Relaxed structures: amorphous Si92B8 oxynitride with 55% N

A learned potential made each cell by melting and quenching, and DFT then relaxed it at 0 K.

A cell of the glass, with its volume free (B3N33O27Si36), relaxed in r2SCAN+rVV10:
99
Lattice="10.8185 0 0 0 10.8185 0 0 0 10.8185" pbc="T T T"
Si 8.943 6.675 0.17
Si 5.255 8.313 0.282
Si 2.446 8.938 0.37
O 10.023 0.228 0.47
O 1.624 2.263 0.496
Si 5.016 5.284 0.509
N 10.431 5.917 0.541
N 8.997 3.459 0.568
N 6.391 4.249 0.935
N 5.64 6.818 0.994
N 8.016 9.89 1.302
Si 4.861 1.801 1.389
O 3.699 5.054 1.421
O 8.124 6.494 1.538
B 9.305 10.517 1.533
O 6.22 0.954 1.594
O 5.345 9.348 1.566
N 3.38 1.075 1.672
Si 2.131 2.124 2.076
N 2.339 9.026 2.08
Si 6.573 10.279 2.139
Si 10.803 6.1 2.183
Si 9.11 3.431 2.306
Si 6.723 6.658 2.358
O 10.482 7.684 2.523
N 10.378 2.368 2.639
O 5 2.913 2.602
Si 6.335 3.842 2.615
B 10.724 1.044 2.836
Si 2.848 5.123 2.806
N 1.623 6.323 2.777
N 9.932 10.692 2.837
N 2.001 3.633 2.85
N 10.113 4.771 2.975
Si 1.241 8.01 2.96
N 1.345 1.019 3.336
N 7.741 3.153 3.301
N 6.141 5.384 3.312
Si 2.261 10.244 3.304
Si 0.428 3.609 3.483
O 7.153 7.727 3.476
N 6.611 10.159 3.885
N 3.613 10.771 4.138
O 3.679 5.253 4.192
N 1.095 9.2 4.197
Si 10.361 9.934 4.355
Si 7.518 8.826 4.601
Si 5.214 5.201 4.748
O 9.102 9.06 4.824
Si 5.137 10.285 4.751
Si 1.013 1.535 5.148
N 0.42 3.148 5.134
Si 7.571 3.345 5.131
B 3.6 0.805 5.295
N 5.824 3.703 5.292
O 10.689 0.399 5.391
O 4.675 8.858 5.398
N 4.96 0.835 5.796
N 8.718 4.336 5.784
O 5.38 6.335 5.858
N 2.521 1.449 5.962
Si 10.286 4.267 6.037
O 7.294 2.029 6.146
O 7 8.393 6.093
Si 5.664 2.295 6.316
Si 5.469 7.847 6.39
O 0.321 5.361 6.795
Si 2.938 2.208 7.479
O 1.779 3.348 7.566
N 4.609 2.676 7.724
O 4.861 7.908 7.873
O 2.622 9.28 8.119
Si 0.989 5.862 8.264
N 2.507 6.457 8.31
O 10.715 7.054 8.625
Si 3.368 7.821 8.61
N 2.21 1.371 8.84
Si 0.786 2.747 8.801
N 0.117 9.98 8.949
Si 1.797 10.418 8.937
N 10.224 1.896 8.984
Si 5.126 3.188 9.325
N 0.441 4.386 9.297
O 6.799 3.209 9.358
O 8.332 10.634 9.433
Si 9.872 0.403 9.601
Si 10.704 8.368 9.567
O 4.756 4.759 9.795
O 8.443 5.344 9.946
O 6.451 8.835 10.111
N 9.109 8.184 10.277
N 3.745 8.142 10.357
Si 7.92 9.425 10.434
N 4.459 2.13 10.522
Si 10.089 4.518 10.476
N 2.421 10.475 10.52
Si 7.563 3.963 10.578
Si 2.882 1.279 10.673
O 1.074 8.199 10.69

A cell of the glass, with its volume free (B3N33O27Si36), relaxed in r2SCAN+rVV10:
99
Lattice="10.7275 0 0 0 10.7275 0 0 0 10.7275" pbc="T T T"
O 8.763 2.89 0.159
O 5.722 3.698 0.254
N 4.245 9.949 0.491
Si 9.717 9.622 0.583
Si 5.985 2.167 0.677
O 8.372 8.743 0.781
N 2.089 0.828 1.138
N 9.801 0.489 1.174
O 9.954 4.951 1.152
N 3.567 4.71 1.297
N 2.891 7.517 1.313
Si 1.072 7.573 1.325
Si 8.862 1.889 1.435
N 0.416 9.161 1.46
Si 3.672 0.354 1.7
Si 0.665 0.118 1.752
N 7.204 1.71 1.805
N 4.897 1.534 1.896
Si 3.876 6.277 1.991
O 5.388 6.761 2.343
Si 10.7 5.168 2.523
O 1.188 4.095 2.552
B 6.123 1.331 2.698
O 9.602 2.592 2.704
Si 2.763 4.081 2.752
N 0.683 6.739 2.788
O 0.899 0.364 3.313
N 3.642 10.396 3.346
O 3.424 5.58 3.496
O 7.836 7.023 3.492
O 5.979 9 3.532
Si 6.262 7.41 3.57
O 9.626 5.023 3.734
N 6.144 0.831 4.064
Si 2.123 10.39 4.099
Si 9.53 2.318 4.287
Si 5.12 10.185 4.274
N 2.86 3.398 4.379
Si 8.883 6.227 4.504
Si 0.912 7.289 4.46
N 9.129 0.674 4.649
N 1.598 8.876 4.773
Si 7.497 1.16 5.059
N 0.153 2.818 5.139
N 7.968 2.818 5.053
Si 3.003 5.032 5.098
O 5.764 6.957 5.075
O 1.778 6.095 5.23
N 10.089 7.218 5.212
Si 1.806 2.395 5.412
N 1.98 0.631 5.529
N 7.908 5.539 5.73
N 5.221 9.793 5.995
Si 1.212 9.886 6.166
Si 9.391 0.307 6.333
Si 7.897 3.947 6.319
Si 6.855 6.702 6.302
N 3.824 4.874 6.529
N 7.903 8.097 6.521
N 7.637 0.223 6.583
Si 6.904 9.454 6.6
N 10.295 9.643 6.578
Si 9.716 8.014 6.701
Si 10.645 2.937 6.861
N 1.675 3.168 7.026
O 6.461 3.789 7.136
O 9.318 3.838 7.148
O 10.123 1.42 7.272
O 2.164 9.523 7.378
B 4.875 9.784 7.395
Si 5.177 4.738 7.589
N 5.965 6.291 7.715
Si 2.629 4.439 7.849
O 5.967 8.894 7.937
N 10.484 7.457 8.131
N 4.301 10.404 8.528
N 1.672 5.508 8.552
Si 2.588 10.276 8.744
N 4.141 4.346 8.885
Si 5.857 7.459 8.91
O 1.889 0.927 9.123
Si 0.244 6.019 9.101
O 9.795 4.937 9.4
Si 0.476 8.388 9.44
O 10.116 9.588 9.72
O 4.529 7.625 9.802
N 2.108 8.993 9.762
O 7.145 7.472 9.897
O 5.837 1.326 10.029
Si 5.293 10.542 9.992
O 6.704 9.759 10.2
Si 1.866 1.899 10.472
O 3.387 2.51 10.53
N 0.682 2.977 10.501
Si 4.146 3.924 10.534
N 0.428 7.074 10.546
Si 10.062 3.879 10.615
B 7.405 8.647 10.556
Si 3.425 8.482 10.716

A cell of the glass, with its volume free (B3N33O27Si36), relaxed in r2SCAN+rVV10:
99
Lattice="10.6466 0 0 0 10.6466 0 0 0 10.6466" pbc="T T T"
O 9.412 2.91 0
Si 4.363 9.311 0.212
O 6.617 2.308 0.29
N 3.861 7.682 0.495
Si 7.396 9.951 0.523
Si 0.14 3.528 0.596
N 3.902 4.888 0.572
O 7.53 4.508 0.688
N 0.022 5.253 0.687
Si 8.168 2.2 0.803
N 8.269 8.493 0.76
B 4.719 4.693 1.553
B 3.368 8.197 1.752
O 6.888 10.556 1.933
N 4.047 9.52 1.972
O 0.33 2.911 2.063
Si 10.129 5.96 2.161
N 8.42 6.084 2.332
Si 8.553 7.78 2.277
Si 7.442 4.647 2.39
N 8.088 2.874 2.471
N 5.668 4.682 2.521
N 10.305 7.659 2.483
O 2.314 7.759 2.469
Si 1.022 8.14 3.346
Si 0.552 3.624 3.497
N 0.113 5.238 3.541
N 7.758 8.599 3.546
Si 7.24 10.245 3.469
Si 4.127 10.294 3.544
N 2.998 1.031 3.649
O 2.176 3.64 3.591
O 0.651 9.846 3.589
N 8.747 0.475 3.852
B 5.778 4.146 3.855
Si 8.62 2.212 3.961
N 5.726 0.19 4.197
Si 3.264 2.624 4.182
N 4.95 2.985 4.204
N 7.076 4.621 4.334
O 10.102 2.788 4.437
Si 1.899 0.058 4.544
N 3.033 9.468 4.701
Si 10.017 10.357 4.691
N 1.208 7.45 4.921
Si 0.025 6.165 5.013
Si 5.809 1.732 5.064
Si 8.252 8.087 5.136
N 7.488 2.116 5.372
N 8.952 6.542 5.37
O 9.444 9.131 5.542
N 0.615 0.509 5.598
O 2.711 2.618 5.743
Si 2.764 8.058 5.743
Si 7.721 5.321 5.764
N 4.199 7.27 5.762
O 6.89 8.387 5.924
O 0.469 5.03 6.073
Si 5.639 7.466 6.49
N 5.107 1.961 6.613
O 4.439 4.458 6.727
N 8.648 4.135 6.785
N 6.502 5.981 6.816
Si 7.861 2.655 6.927
Si 3.744 3.046 6.888
Si 10.319 4.215 7.22
Si 0.405 1.015 7.254
O 2.225 8.57 7.27
O 3.757 10.577 7.406
N 0.393 2.684 7.569
O 9.577 0.479 7.677
O 6.329 10.459 7.664
Si 5.05 0.773 7.772
Si 5.355 5.189 7.838
O 5.547 8.071 8.052
Si 2.607 9.817 8.243
O 1.397 0.258 8.278
O 2.918 3.151 8.283
N 7.64 1.908 8.418
N 0.362 4.881 8.676
Si 6.468 9.193 8.686
Si 1.399 3.428 8.78
O 4.25 5.978 8.77
Si 8.513 0.409 8.912
N 6.329 4.255 8.948
N 8.177 9.239 8.887
O 5.011 1.667 9.129
Si 6.327 2.603 9.39
N 8.56 6.265 9.521
Si 10.278 5.955 9.787
O 10.505 7.623 9.803
O 3.215 9.756 9.753
Si 8.869 7.966 9.869
Si 7.183 5.389 10.049
O 1.35 2.976 10.319
N 5.926 9.65 10.265
Si 4.425 6.256 10.388
O 6.075 6.505 10.443
N 8.453 0.579 10.641
